Relaxed structures from a DFT study of AlCl3 adsorbed on bare Ta(110)

They can include metastable forms and reference structures, such as a clean host or a free molecule. Learned potentials proposed many of the starting structures, and made any amorphous part.

A slab (AlCl3Ta64), relaxed in r2SCAN+rVV10 with the first 32 atoms held:
68
Lattice="11.4097 0 0 -3.8032 10.7572 0 0 0 28" pbc="T T F"
Ta 0.951 1.345 5
Ta 3.803 1.345 5
Ta 6.656 1.345 5
Ta 9.508 1.345 5
Ta 0 4.034 5
Ta 2.852 4.034 5
Ta 5.705 4.034 5
Ta 8.557 4.034 5
Ta -0.951 6.723 5
Ta 1.902 6.723 5
Ta 4.754 6.723 5
Ta 7.606 6.723 5
Ta -1.902 9.412 5
Ta 0.951 9.412 5
Ta 3.803 9.412 5
Ta 6.656 9.412 5
Ta 0 0 7.329
Ta 2.852 0 7.329
Ta 5.705 0 7.329
Ta 8.557 0 7.329
Ta -0.951 2.689 7.329
Ta 1.902 2.689 7.329
Ta 4.754 2.689 7.329
Ta 7.606 2.689 7.329
Ta -1.902 5.379 7.329
Ta 0.951 5.379 7.329
Ta 3.803 5.379 7.329
Ta 6.656 5.379 7.329
Ta -2.852 8.068 7.329
Ta 0 8.068 7.329
Ta 2.852 8.068 7.329
Ta 5.705 8.068 7.329
Ta 0.953 1.344 9.616
Ta 3.795 1.338 9.629
Ta 9.517 1.351 9.613
Ta -0.019 4.016 9.62
Ta 8.549 4.037 9.639
Ta -0.957 6.729 9.641
Ta 1.894 6.728 9.647
Ta 7.62 6.729 9.631
Ta 6.663 9.408 9.634
Ta 6.655 1.345 9.655
Ta 2.856 4.042 9.655
Ta 5.707 4.033 9.693
Ta 4.758 6.714 9.683
Ta -1.899 9.417 9.657
Ta 0.953 9.416 9.651
Ta 3.814 9.418 9.684
Ta 0.026 0.001 11.843
Ta 0.899 5.335 11.844
Ta 2.861 0.036 11.898
Ta 5.667 0.028 11.886
Ta 8.631 0.098 11.935
Ta 4.702 2.609 11.935
Ta 1.888 2.689 11.87
Ta 7.638 2.677 11.875
Ta 10.442 2.665 11.887
Ta -1.902 5.38 11.901
Ta 6.721 5.451 11.938
Ta 8.548 8.049 11.896
Ta 0.021 8.057 11.914
Ta 5.762 8.072 11.903
Ta 3.71 5.41 11.961
Ta 2.841 8.04 11.976
Cl 5.387 4.264 13.734
Cl 4.198 9.237 13.751
Al 1.606 6.663 14.021
Cl 1.802 6.782 16.106

A slab (AlCl3Ta64), relaxed in r2SCAN+rVV10 with the first 32 atoms held:
68
Lattice="11.4097 0 0 -3.8032 10.7572 0 0 0 28" pbc="T T F"
Ta 0.951 1.345 5
Ta 3.803 1.345 5
Ta 6.656 1.345 5
Ta 9.508 1.345 5
Ta 0 4.034 5
Ta 2.852 4.034 5
Ta 5.705 4.034 5
Ta 8.557 4.034 5
Ta -0.951 6.723 5
Ta 1.902 6.723 5
Ta 4.754 6.723 5
Ta 7.606 6.723 5
Ta -1.902 9.412 5
Ta 0.951 9.412 5
Ta 3.803 9.412 5
Ta 6.656 9.412 5
Ta 0 0 7.329
Ta 2.852 0 7.329
Ta 5.705 0 7.329
Ta 8.557 0 7.329
Ta -0.951 2.689 7.329
Ta 1.902 2.689 7.329
Ta 4.754 2.689 7.329
Ta 7.606 2.689 7.329
Ta -1.902 5.379 7.329
Ta 0.951 5.379 7.329
Ta 3.803 5.379 7.329
Ta 6.656 5.379 7.329
Ta -2.852 8.068 7.329
Ta 0 8.068 7.329
Ta 2.852 8.068 7.329
Ta 5.705 8.068 7.329
Ta 0.944 1.349 9.627
Ta 3.787 1.336 9.612
Ta 6.657 1.35 9.642
Ta 9.51 1.344 9.619
Ta -0.021 4.016 9.622
Ta 8.553 4.032 9.641
Ta 7.609 6.742 9.612
Ta 3.813 9.439 9.622
Ta 6.649 9.418 9.627
Ta 2.859 4.039 9.659
Ta 5.708 4.032 9.678
Ta -0.944 6.735 9.705
Ta 1.891 6.731 9.669
Ta 4.752 6.716 9.659
Ta -1.923 9.428 9.658
Ta 0.942 9.403 9.705
Ta 0.927 5.28 11.848
Ta 2.937 8.123 11.848
Ta 8.553 0.037 11.894
Ta 11.363 0.033 11.88
Ta 2.747 0.107 11.896
Ta 4.71 2.595 11.89
Ta 1.884 2.695 11.896
Ta 7.645 2.663 11.891
Ta 10.423 2.681 11.894
Ta 6.73 5.451 11.89
Ta 5.694 8.084 11.896
Ta 8.421 8.131 11.896
Ta 5.728 0.025 11.954
Ta 9.492 5.349 11.954
Ta 3.814 5.372 11.994
Ta 0.079 8.012 12.072
Cl 5.544 4.148 13.695
Al 2.116 6.572 13.795
Cl -1.684 7.122 13.804
Cl 0.333 9.972 13.802

A slab (AlCl3Ta64), relaxed in r2SCAN+rVV10 with the first 32 atoms held:
68
Lattice="11.4097 0 0 -3.8032 10.7572 0 0 0 28" pbc="T T F"
Ta 0.951 1.345 5
Ta 3.803 1.345 5
Ta 6.656 1.345 5
Ta 9.508 1.345 5
Ta 0 4.034 5
Ta 2.852 4.034 5
Ta 5.705 4.034 5
Ta 8.557 4.034 5
Ta -0.951 6.723 5
Ta 1.902 6.723 5
Ta 4.754 6.723 5
Ta 7.606 6.723 5
Ta -1.902 9.412 5
Ta 0.951 9.412 5
Ta 3.803 9.412 5
Ta 6.656 9.412 5
Ta 0 0 7.329
Ta 2.852 0 7.329
Ta 5.705 0 7.329
Ta 8.557 0 7.329
Ta -0.951 2.689 7.329
Ta 1.902 2.689 7.329
Ta 4.754 2.689 7.329
Ta 7.606 2.689 7.329
Ta -1.902 5.379 7.329
Ta 0.951 5.379 7.329
Ta 3.803 5.379 7.329
Ta 6.656 5.379 7.329
Ta -2.852 8.068 7.329
Ta 0 8.068 7.329
Ta 2.852 8.068 7.329
Ta 5.705 8.068 7.329
Ta 0.94 1.336 9.606
Ta 6.655 1.342 9.641
Ta 9.509 1.345 9.635
Ta 0.007 4.04 9.645
Ta 5.704 4.024 9.644
Ta 8.567 4.027 9.648
Ta 4.753 6.732 9.637
Ta 7.614 6.725 9.638
Ta -1.913 9.416 9.637
Ta 3.793 9.412 9.642
Ta 6.662 9.432 9.614
Ta 3.799 1.356 9.651
Ta 2.845 4.041 9.681
Ta -0.968 6.729 9.65
Ta 1.891 6.726 9.721
Ta 0.928 9.419 9.66
Ta 2.817 0.013 11.881
Ta 5.674 0.05 11.863
Ta 11.393 0.022 11.877
Ta 1.833 2.613 11.914
Ta 7.615 2.646 11.892
Ta -0.95 2.709 11.864
Ta 4.794 2.674 11.912
Ta -1.895 5.389 11.883
Ta 6.69 5.361 11.875
Ta -0.134 8.113 11.911
Ta 5.711 8.115 11.855
Ta 8.503 8.082 11.929
Ta 4.735 10.743 11.877
Ta 0.903 5.351 11.998
Ta 3.904 5.439 11.964
Ta 2.903 8.084 11.983
Cl 2.667 4.131 13.735
Cl 1.304 7.205 13.787
Al 5.455 6.604 14.053
Cl 5.209 6.468 16.13

A slab (AlCl3Ta64), relaxed in r2SCAN+rVV10 with the first 32 atoms held:
68
Lattice="11.4097 0 0 -3.8032 10.7572 0 0 0 28" pbc="T T F"
Ta 0.951 1.345 5
Ta 3.803 1.345 5
Ta 6.656 1.345 5
Ta 9.508 1.345 5
Ta 0 4.034 5
Ta 2.852 4.034 5
Ta 5.705 4.034 5
Ta 8.557 4.034 5
Ta -0.951 6.723 5
Ta 1.902 6.723 5
Ta 4.754 6.723 5
Ta 7.606 6.723 5
Ta -1.902 9.412 5
Ta 0.951 9.412 5
Ta 3.803 9.412 5
Ta 6.656 9.412 5
Ta 0 0 7.329
Ta 2.852 0 7.329
Ta 5.705 0 7.329
Ta 8.557 0 7.329
Ta -0.951 2.689 7.329
Ta 1.902 2.689 7.329
Ta 4.754 2.689 7.329
Ta 7.606 2.689 7.329
Ta -1.902 5.379 7.329
Ta 0.951 5.379 7.329
Ta 3.803 5.379 7.329
Ta 6.656 5.379 7.329
Ta -2.852 8.068 7.329
Ta 0 8.068 7.329
Ta 2.852 8.068 7.329
Ta 5.705 8.068 7.329
Ta 0.947 1.348 9.635
Ta 3.792 1.335 9.618
Ta 9.511 1.342 9.63
Ta -0.008 4.035 9.648
Ta 8.55 4.025 9.628
Ta 7.606 6.74 9.629
Ta 0.943 9.418 9.635
Ta 3.813 9.432 9.617
Ta 6.647 9.416 9.629
Ta 6.656 1.347 9.652
Ta 2.854 4.037 9.66
Ta 5.709 4.032 9.682
Ta -0.961 6.736 9.691
Ta 1.883 6.724 9.668
Ta 4.75 6.72 9.668
Ta -1.922 9.42 9.657
Ta 8.56 0.014 11.882
Ta 2.814 0.05 11.866
Ta 4.708 2.582 11.915
Ta 1.886 2.711 11.885
Ta 7.657 2.673 11.884
Ta 10.455 2.674 11.888
Ta 9.46 5.31 11.926
Ta 0.952 5.362 11.921
Ta 6.705 5.447 11.908
Ta 2.862 8.117 11.862
Ta 5.682 8.098 11.909
Ta 8.469 8.099 11.916
Ta 1.886 10.746 11.888
Ta 7.57 10.756 11.879
Ta 3.758 5.402 11.964
Ta 0.047 8.133 11.968
Cl 5.453 4.198 13.71
Cl -1.398 6.989 13.739
Al 2.305 6.661 14.026
Cl 2.045 6.584 16.104

A slab (AlCl3Ta64), relaxed in r2SCAN+rVV10 with the first 32 atoms held:
68
Lattice="11.4097 0 0 -3.8032 10.7572 0 0 0 28" pbc="T T F"
Ta 0.951 1.345 5
Ta 3.803 1.345 5
Ta 6.656 1.345 5
Ta 9.508 1.345 5
Ta 0 4.034 5
Ta 2.852 4.034 5
Ta 5.705 4.034 5
Ta 8.557 4.034 5
Ta -0.951 6.723 5
Ta 1.902 6.723 5
Ta 4.754 6.723 5
Ta 7.606 6.723 5
Ta -1.902 9.412 5
Ta 0.951 9.412 5
Ta 3.803 9.412 5
Ta 6.656 9.412 5
Ta 0 0 7.329
Ta 2.852 0 7.329
Ta 5.705 0 7.329
Ta 8.557 0 7.329
Ta -0.951 2.689 7.329
Ta 1.902 2.689 7.329
Ta 4.754 2.689 7.329
Ta 7.606 2.689 7.329
Ta -1.902 5.379 7.329
Ta 0.951 5.379 7.329
Ta 3.803 5.379 7.329
Ta 6.656 5.379 7.329
Ta -2.852 8.068 7.329
Ta 0 8.068 7.329
Ta 2.852 8.068 7.329
Ta 5.705 8.068 7.329
Ta 0.936 1.323 9.619
Ta 9.503 1.346 9.635
Ta -0.002 4.042 9.637
Ta 2.843 4.044 9.647
Ta 8.564 4.045 9.63
Ta 7.604 6.722 9.636
Ta -1.897 9.412 9.622
Ta 0.937 9.41 9.629
Ta 6.665 9.419 9.613
Ta 6.655 1.349 9.692
Ta 3.808 1.351 9.662
Ta 5.697 4.033 9.672
Ta -0.956 6.729 9.655
Ta 1.888 6.732 9.654
Ta 4.752 6.737 9.686
Ta 3.797 9.419 9.657
Ta 1.848 2.652 11.84
Ta 2.831 0.012 11.891
Ta 8.583 0.007 11.854
Ta 10.448 2.702 11.884
Ta 7.666 2.768 11.94
Ta 0.96 5.362 11.906
Ta 6.684 5.371 11.866
Ta 9.491 5.368 11.89
Ta -2.846 8.073 11.863
Ta -0.005 8.108 11.895
Ta 2.808 8.101 11.916
Ta 5.775 8.165 11.937
Ta 1.84 10.677 11.934
Ta 7.599 10.728 11.886
Ta 4.675 2.737 11.979
Ta 3.765 5.363 11.984
Cl 6.362 1.553 13.734
Cl 4.46 7.045 13.755
Al 2.823 3.768 14.03
Cl 2.892 3.941 16.119

A slab (AlCl3Ta64), relaxed in r2SCAN+rVV10 with the first 32 atoms held:
68
Lattice="11.4097 0 0 -3.8032 10.7572 0 0 0 28" pbc="T T F"
Ta 0.951 1.345 5
Ta 3.803 1.345 5
Ta 6.656 1.345 5
Ta 9.508 1.345 5
Ta 0 4.034 5
Ta 2.852 4.034 5
Ta 5.705 4.034 5
Ta 8.557 4.034 5
Ta -0.951 6.723 5
Ta 1.902 6.723 5
Ta 4.754 6.723 5
Ta 7.606 6.723 5
Ta -1.902 9.412 5
Ta 0.951 9.412 5
Ta 3.803 9.412 5
Ta 6.656 9.412 5
Ta 0 0 7.329
Ta 2.852 0 7.329
Ta 5.705 0 7.329
Ta 8.557 0 7.329
Ta -0.951 2.689 7.329
Ta 1.902 2.689 7.329
Ta 4.754 2.689 7.329
Ta 7.606 2.689 7.329
Ta -1.902 5.379 7.329
Ta 0.951 5.379 7.329
Ta 3.803 5.379 7.329
Ta 6.656 5.379 7.329
Ta -2.852 8.068 7.329
Ta 0 8.068 7.329
Ta 2.852 8.068 7.329
Ta 5.705 8.068 7.329
Ta 0.956 1.345 9.631
Ta 3.802 1.33 9.634
Ta 9.515 1.349 9.63
Ta 6.657 1.354 9.648
Ta -0.011 4.021 9.609
Ta 8.551 4.039 9.648
Ta -0.956 6.723 9.642
Ta 7.604 6.737 9.636
Ta 6.66 9.416 9.625
Ta 2.849 4.04 9.658
Ta 5.701 4.038 9.698
Ta 1.899 6.739 9.659
Ta 4.742 6.724 9.667
Ta -1.9 9.412 9.655
Ta 0.951 9.411 9.652
Ta 3.8 9.41 9.684
Ta 0.93 5.384 11.842
Ta 5.7 8.081 11.84
Ta 0.001 0.008 11.87
Ta 2.839 0.034 11.89
Ta 5.698 0.009 11.855
Ta 8.589 0.027 11.859
Ta 4.71 2.6 11.94
Ta -0.944 2.677 11.876
Ta 1.888 2.705 11.884
Ta 7.654 2.678 11.878
Ta -1.905 5.388 11.902
Ta 6.726 5.436 11.939
Ta -0.023 8.057 11.893
Ta 8.531 8.07 11.896
Ta 3.731 5.408 11.953
Ta 2.829 8.062 12.149
Cl 5.358 4.284 13.737
Al 1.721 6.383 14.196
Cl 2.925 8.339 14.626
Cl 1.359 5.668 16.138

A slab (AlCl3Ta64), relaxed in r2SCAN+rVV10 with the first 32 atoms held:
68
Lattice="11.4097 0 0 -3.8032 10.7572 0 0 0 28" pbc="T T F"
Ta 0.951 1.345 5
Ta 3.803 1.345 5
Ta 6.656 1.345 5
Ta 9.508 1.345 5
Ta 0 4.034 5
Ta 2.852 4.034 5
Ta 5.705 4.034 5
Ta 8.557 4.034 5
Ta -0.951 6.723 5
Ta 1.902 6.723 5
Ta 4.754 6.723 5
Ta 7.606 6.723 5
Ta -1.902 9.412 5
Ta 0.951 9.412 5
Ta 3.803 9.412 5
Ta 6.656 9.412 5
Ta 0 0 7.329
Ta 2.852 0 7.329
Ta 5.705 0 7.329
Ta 8.557 0 7.329
Ta -0.951 2.689 7.329
Ta 1.902 2.689 7.329
Ta 4.754 2.689 7.329
Ta 7.606 2.689 7.329
Ta -1.902 5.379 7.329
Ta 0.951 5.379 7.329
Ta 3.803 5.379 7.329
Ta 6.656 5.379 7.329
Ta -2.852 8.068 7.329
Ta 0 8.068 7.329
Ta 2.852 8.068 7.329
Ta 5.705 8.068 7.329
Ta 0.94 1.32 9.62
Ta 3.811 1.341 9.641
Ta 9.507 1.347 9.616
Ta 2.86 4.029 9.647
Ta 8.553 4.024 9.629
Ta -1.896 9.406 9.64
Ta 0.951 9.428 9.632
Ta 3.796 9.418 9.634
Ta 6.658 9.423 9.613
Ta 6.659 1.349 9.657
Ta 0.007 4.04 9.655
Ta 5.707 4.037 9.651
Ta -0.952 6.725 9.693
Ta 1.891 6.723 9.683
Ta 4.755 6.735 9.684
Ta 7.607 6.723 9.655
Ta 8.55 0.025 11.843
Ta 1.878 2.625 11.844
Ta 2.853 -0.001 11.9
Ta -0.947 2.677 11.871
Ta 4.735 2.707 11.914
Ta 7.638 2.709 11.898
Ta 9.45 5.303 11.935
Ta 6.694 5.352 11.885
Ta 2.836 8.123 11.904
Ta 8.535 8.093 11.875
Ta 0.047 8.153 11.938
Ta 5.772 8.17 11.935
Ta 1.886 10.743 11.896
Ta 7.589 10.733 11.887
Ta 1.012 5.301 11.962
Ta 3.781 5.359 11.976
Cl -0.626 6.498 13.734
Cl 4.453 7.039 13.751
Al 2.88 3.745 14.021
Cl 2.92 3.968 16.106

A slab (AlCl3Ta64), relaxed in rev-vdW-DF2 with the first 32 atoms held:
68
Lattice="11.4314 0 0 -3.8105 10.7776 0 0 0 28.0532" pbc="T T F"
Ta 0.953 1.348 5.01
Ta 3.81 1.348 5.01
Ta 6.669 1.348 5.01
Ta 9.526 1.348 5.01
Ta 0 4.042 5.01
Ta 2.857 4.042 5.01
Ta 5.716 4.042 5.01
Ta 8.573 4.042 5.01
Ta -0.953 6.736 5.01
Ta 1.906 6.736 5.01
Ta 4.763 6.736 5.01
Ta 7.621 6.736 5.01
Ta -1.906 9.43 5.01
Ta 0.953 9.43 5.01
Ta 3.81 9.43 5.01
Ta 6.669 9.43 5.01
Ta 0 0 7.343
Ta 2.857 0 7.343
Ta 5.716 0 7.343
Ta 8.573 0 7.343
Ta -0.953 2.694 7.343
Ta 1.906 2.694 7.343
Ta 4.763 2.694 7.343
Ta 7.621 2.694 7.343
Ta -1.906 5.389 7.343
Ta 0.953 5.389 7.343
Ta 3.81 5.389 7.343
Ta 6.669 5.389 7.343
Ta -2.857 8.083 7.343
Ta 0 8.083 7.343
Ta 2.857 8.083 7.343
Ta 5.716 8.083 7.343
Ta 3.798 1.339 9.637
Ta 9.528 1.346 9.639
Ta 0.95 1.352 9.645
Ta -0.019 4.029 9.644
Ta 7.625 6.75 9.637
Ta 6.663 9.432 9.645
Ta 3.816 9.452 9.644
Ta 6.67 1.351 9.656
Ta 2.866 4.048 9.677
Ta 5.717 4.041 9.703
Ta 8.57 4.039 9.656
Ta -0.945 6.747 9.721
Ta 1.895 6.744 9.691
Ta 4.76 6.726 9.678
Ta -1.923 9.443 9.677
Ta 0.945 9.42 9.721
Ta 8.566 0.025 11.906
Ta 11.389 0.03 11.895
Ta 2.758 0.095 11.914
Ta 4.727 2.611 11.923
Ta 1.896 2.695 11.904
Ta 7.67 2.66 11.895
Ta 10.454 2.693 11.906
Ta 0.932 5.303 11.877
Ta 6.735 5.45 11.923
Ta 2.932 8.131 11.878
Ta 5.712 8.093 11.904
Ta 8.451 8.146 11.914
Ta 5.742 0.024 11.966
Ta 3.805 5.393 12.012
Ta 9.512 5.356 11.966
Ta 0.079 8.028 12.089
Cl 5.451 4.229 13.755
Cl -1.68 7.127 13.835
Cl 0.344 9.987 13.834
Al 2.112 6.59 13.868

A slab (AlCl3Ta64), relaxed in vdW-DF2 with the first 32 atoms held:
68
Lattice="11.7143 0 0 -3.9048 11.0444 0 0 0 28.7476" pbc="T T F"
Ta 0.976 1.381 5.134
Ta 3.905 1.381 5.134
Ta 6.834 1.381 5.134
Ta 9.762 1.381 5.134
Ta 0 4.142 5.134
Ta 2.928 4.142 5.134
Ta 5.857 4.142 5.134
Ta 8.786 4.142 5.134
Ta -0.976 6.902 5.134
Ta 1.953 6.902 5.134
Ta 4.881 6.902 5.134
Ta 7.809 6.902 5.134
Ta -1.953 9.663 5.134
Ta 0.976 9.663 5.134
Ta 3.905 9.663 5.134
Ta 6.834 9.663 5.134
Ta 0 0 7.525
Ta 2.928 0 7.525
Ta 5.857 0 7.525
Ta 8.786 0 7.525
Ta -0.976 2.761 7.525
Ta 1.953 2.761 7.525
Ta 4.881 2.761 7.525
Ta 7.809 2.761 7.525
Ta -1.953 5.523 7.525
Ta 0.976 5.523 7.525
Ta 3.905 5.523 7.525
Ta 6.834 5.523 7.525
Ta -2.928 8.283 7.525
Ta 0 8.283 7.525
Ta 2.928 8.283 7.525
Ta 5.857 8.283 7.525
Ta 0.973 1.385 9.882
Ta 3.891 1.375 9.878
Ta 6.833 1.385 9.895
Ta 9.762 1.38 9.875
Ta -0.021 4.132 9.88
Ta 2.934 4.15 9.913
Ta 5.855 4.144 9.946
Ta 8.782 4.141 9.894
Ta 1.938 6.913 9.926
Ta 4.875 6.895 9.914
Ta 7.81 6.918 9.878
Ta -1.97 9.676 9.923
Ta 3.907 9.687 9.88
Ta 6.828 9.666 9.882
Ta -0.97 6.913 9.965
Ta 0.969 9.655 9.966
Ta 8.769 0.022 12.189
Ta 11.673 0.03 12.183
Ta 2.813 0.115 12.2
Ta 4.839 2.684 12.212
Ta 7.871 2.718 12.175
Ta 1.937 2.761 12.187
Ta 10.712 2.769 12.189
Ta 0.957 5.445 12.176
Ta 6.892 5.587 12.212
Ta 2.995 8.327 12.177
Ta 5.852 8.299 12.187
Ta 8.638 8.354 12.2
Ta 5.896 0.038 12.255
Ta 3.874 5.545 12.295
Ta 9.739 5.473 12.255
Ta 0.106 8.209 12.363
Cl 5.545 4.362 14.136
Al 2.17 6.749 14.206
Cl -1.756 7.315 14.199
Cl 0.33 10.263 14.197
